Relaxed structures: Pca21 HfO2(210) on P63mc ZnO(11-20)

1 cell of HfO2(210) on 2 of ZnO(11-20), with [001] along [0001]; the film is strained by +3.3% and −1.0% in the plane and −0.4% along its normal. The learned potential PET-MAD placed the film on the substrate, for up to three pairs of terminations. DFT then relaxed up to 6 Å on each side of the interface, with the rest of the substrate held and the rest of the film rigid, and the same atoms of each slab alone.

The interface (32 Hf, 120 O and 56 Zn atoms), relaxed in r2SCAN+rVV10:
208
Lattice="5.2019 0 0 0 11.1961 0 0 0 53.76" pbc="T T F"
O 3.242 0.98 6.829
O 0.642 4.628 6.831
O 3.242 6.578 6.829
O 0.642 10.227 6.831
Zn 5.065 0.711 7.075
Zn 2.465 4.895 7.077
Zn 5.065 6.309 7.075
Zn 2.465 10.493 7.077
Zn 2.601 1.911 8.4
Zn 0 3.692 8.398
O 3.232 3.761 8.45
Zn 2.601 7.509 8.4
Zn 0 9.29 8.398
O 3.232 9.359 8.45
O 0.631 1.843 8.451
O 0.631 7.442 8.451
O 3.218 0.95 10.047
O 0.618 4.651 10.048
O 3.218 6.548 10.047
O 0.618 10.249 10.048
Zn 5.193 0.916 10.081
Zn 2.592 4.683 10.082
Zn 5.193 6.514 10.081
Zn 2.592 10.281 10.082
O 0.627 1.866 11.67
Zn 2.603 1.866 11.67
Zn 0.002 3.732 11.67
O 3.228 3.732 11.67
O 0.627 7.464 11.67
Zn 2.603 7.464 11.67
Zn 0.002 9.33 11.67
O 3.228 9.33 11.67
Zn 0.002 0.933 13.286
O 3.228 0.933 13.286
O 0.627 4.665 13.286
Zn 2.603 4.665 13.286
Zn 0.002 6.531 13.286
O 3.228 6.531 13.286
O 0.627 10.263 13.286
Zn 2.603 10.263 13.286
O 0.627 1.866 14.902
Zn 2.603 1.866 14.902
Zn 0.002 3.732 14.902
O 3.228 3.732 14.902
O 0.627 7.464 14.902
Zn 2.603 7.464 14.902
Zn 0.002 9.33 14.902
O 3.228 9.33 14.902
Zn 0.002 0.933 16.518
O 3.228 0.933 16.518
O 0.627 4.665 16.518
Zn 2.603 4.665 16.518
Zn 0.002 6.531 16.518
O 3.228 6.531 16.518
O 0.627 10.263 16.518
Zn 2.603 10.263 16.518
O 0.627 1.866 18.134
Zn 2.603 1.866 18.134
Zn 0.002 3.732 18.134
O 3.228 3.732 18.134
O 0.627 7.464 18.134
Zn 2.603 7.464 18.134
Zn 0.002 9.33 18.134
O 3.228 9.33 18.134
Zn 0.002 0.933 19.75
O 3.228 0.933 19.75
O 0.627 4.665 19.75
Zn 2.603 4.665 19.75
Zn 0.002 6.531 19.75
O 3.228 6.531 19.75
O 0.627 10.263 19.75
Zn 2.603 10.263 19.75
O 0.627 1.866 21.366
Zn 2.603 1.866 21.366
Zn 0.002 3.732 21.366
O 3.228 3.732 21.366
O 0.627 7.464 21.366
Zn 2.603 7.464 21.366
Zn 0.002 9.33 21.366
O 3.228 9.33 21.366
O 3.24 6.516 22.935
Zn 0.022 0.922 23.001
O 3.251 0.942 22.958
O 0.597 4.623 23.027
Zn 2.574 4.673 22.954
Zn 0.007 6.509 22.979
O 0.652 10.251 22.998
Zn 2.623 10.282 22.96
Zn 2.588 1.884 24.536
Zn 2.633 7.527 24.503
O 3.316 9.367 24.548
Zn 5.142 3.644 24.633
O 3.169 3.748 24.567
O 0.666 7.442 24.58
Zn 0.085 9.322 24.647
O 0.624 1.78 24.672
O 3.301 6.575 26.046
O 3.305 1.005 26.142
Zn 2.453 4.806 26.073
Zn 2.741 10.333 26.148
Zn 0.032 6.399 26.167
O 0.463 4.493 26.32
O 0.801 10.157 26.335
Zn 0.072 0.839 26.364
Zn 2.47 2.037 27.552
O 3.655 9.464 27.644
O 2.855 3.94 27.731
O 0.963 7.032 27.748
Zn 2.826 7.626 27.664
Zn 0.348 8.831 27.778
Zn 4.775 3.596 27.916
O 0.537 1.847 27.989
O 3.397 6.321 29.016
O 2.808 0.942 29.156
Hf 1.865 5.122 29.5
Hf 3.775 10.448 29.539
O 2.547 8.774 29.836
O 0.128 3.624 29.881
O 5.131 8.798 29.865
O 2.636 3.425 30.135
Hf 1.242 1.84 30.22
O 0.391 11.169 30.257
O 0.592 6.232 30.639
Hf 3.909 7.352 30.669
Hf 1.252 9.431 31.358
O 3.049 10.59 31.436
O 2.986 5.544 31.451
Hf 3.92 3.619 31.672
O 2.554 1.923 32.017
O 5.169 1.962 32.097
O 2.564 7.971 32.275
O 5.159 7.91 32.359
O 0.539 4.355 32.614
Hf 1.26 6.247 32.64
O 0.532 10.552 32.933
Hf 3.87 0.459 32.956
O 3.146 3.806 33.632
Hf 1.289 2.67 33.665
Hf 3.862 8.115 34.028
O 3.146 10.003 34.041
O 2.588 6.395 34.299
O 2.573 1.181 34.484
O 5.177 6.351 34.455
O 5.172 1.104 34.637
O 0.53 8.745 34.929
Hf 1.276 10.632 34.932
O 0.533 3.746 35.249
Hf 3.876 4.863 35.24
Hf 1.275 7.075 36.004
O 3.134 8.19 35.996
Hf 3.877 1.308 36.312
O 3.135 3.194 36.315
O 2.572 10.832 36.608
O 2.573 5.585 36.792
O 5.177 10.755 36.763
O 5.172 5.508 36.944
O 0.53 1.952 37.236
Hf 1.276 3.84 37.239
Hf 3.876 9.267 37.547
O 0.533 8.149 37.556
Hf 1.275 0.283 38.311
O 3.134 1.397 38.303
Hf 3.877 5.711 38.619
O 3.135 7.598 38.622
O 2.572 4.039 38.915
O 5.177 3.963 39.07
O 2.573 9.988 39.099
O 5.172 9.912 39.251
O 0.53 6.356 39.544
Hf 1.276 8.243 39.547
O 0.533 1.357 39.863
Hf 3.876 2.475 39.854
Hf 1.275 4.686 40.618
O 3.134 5.801 40.611
O 3.135 0.806 40.929
Hf 3.877 10.115 40.927
O 2.572 8.443 41.222
O 2.573 3.196 41.406
O 5.177 8.367 41.377
O 5.172 3.12 41.559
Hf 1.259 1.425 41.864
O 0.512 10.755 41.873
O 0.605 5.718 42.222
Hf 3.966 6.814 42.155
Hf 1.339 9.06 42.872
O 3.083 10.244 42.937
Hf 3.792 3.249 43.19
O 3.181 5.175 43.224
O 2.491 1.657 43.538
O 2.67 7.589 43.638
O 5.098 1.604 43.725
O 0.103 7.511 43.844
Hf 1.51 5.942 44.288
O 0.23 4.094 44.393
O 0.32 9.978 44.453
Hf 3.766 0.138 44.586
O 2.876 3.497 45.213
Hf 1.143 2.235 45.401
Hf 4.173 7.842 45.532
O 2.936 9.515 45.582
O 2.974 6.245 45.883
O 2.41 0.76 45.982
O 0.329 6.19 45.958
O 5.098 0.637 46.138
Hf 4.347 4.594 46.069
Hf 1.14 10.249 46.231
O 0.321 3.278 46.895
O 0.084 8.756 46.924

The strained slab of Pca21 HfO2(210) alone (32 Hf and 64 O atoms), relaxed in r2SCAN+rVV10:
96
Lattice="5.2019 0 0 0 11.1961 0 0 0 32" pbc="T T F"
O 2.663 0.797 7.008
O 2.915 6.28 7.041
Hf 3.732 10.504 7.682
O 2.488 8.926 7.789
Hf 1.748 4.955 7.862
O 5.005 8.794 7.948
O 2.93 3.36 7.981
O 0.371 3.304 8.061
O 0.318 0.043 8.363
Hf 1.571 1.705 8.414
Hf 3.737 7.325 8.528
O 0.275 6.059 8.718
Hf 1.158 9.424 9.338
O 2.833 5.465 9.539
O 2.915 10.782 9.471
Hf 4.11 3.619 9.641
O 2.704 2.048 10.098
O 2.487 7.961 10.197
O 0.07 1.963 10.297
O 5.084 7.904 10.389
O 0.594 4.378 10.699
Hf 1.187 6.311 10.732
O 0.487 10.51 10.998
Hf 3.937 0.493 11.051
O 3.216 3.835 11.716
Hf 1.365 2.737 11.772
Hf 3.856 8.133 12.059
O 3.12 9.996 12.06
O 2.569 6.446 12.337
O 5.179 6.352 12.527
O 2.575 1.182 12.556
O 5.174 1.105 12.709
O 0.532 8.746 13.001
Hf 1.278 10.633 13.004
O 0.535 3.747 13.321
Hf 3.878 4.864 13.312
Hf 1.277 7.076 14.076
O 3.136 8.191 14.068
Hf 3.879 1.309 14.384
O 3.137 3.195 14.387
O 2.575 10.833 14.68
O 5.179 10.756 14.834
O 2.575 5.586 14.863
O 5.174 5.509 15.016
O 0.532 1.953 15.308
Hf 1.278 3.841 15.311
O 0.535 8.15 15.628
Hf 3.878 9.268 15.619
Hf 1.277 0.284 16.383
O 3.136 1.398 16.375
Hf 3.879 5.712 16.691
O 3.137 7.599 16.694
O 2.575 4.04 16.987
O 5.179 3.964 17.141
O 2.575 9.989 17.171
O 5.174 9.913 17.323
O 0.532 6.357 17.615
Hf 1.278 8.245 17.618
O 0.535 1.358 17.935
Hf 3.878 2.476 17.926
Hf 1.277 4.688 18.69
O 3.136 5.802 18.682
O 3.137 0.807 19.001
Hf 3.879 10.116 18.998
O 2.575 8.444 19.294
O 5.179 8.368 19.449
O 2.575 3.197 19.478
O 5.174 3.121 19.63
Hf 1.261 1.426 19.936
O 0.514 10.756 19.945
Hf 3.969 6.815 20.227
O 0.607 5.719 20.294
Hf 1.341 9.061 20.944
O 3.085 10.245 21.009
Hf 3.795 3.25 21.262
O 3.183 5.176 21.296
O 2.493 1.658 21.61
O 2.672 7.59 21.71
O 5.1 1.605 21.797
O 0.105 7.512 21.916
Hf 1.512 5.943 22.359
O 0.232 4.095 22.465
O 0.322 9.979 22.524
Hf 3.768 0.139 22.657
O 2.878 3.498 23.285
Hf 1.145 2.236 23.473
Hf 4.175 7.843 23.604
O 2.938 9.516 23.653
O 0.331 6.191 24.03
O 2.976 6.246 23.954
O 2.413 0.761 24.054
Hf 4.349 4.595 24.14
O 5.1 0.638 24.209
Hf 1.142 10.25 24.302
O 0.323 3.279 24.967
O 0.086 8.757 24.996
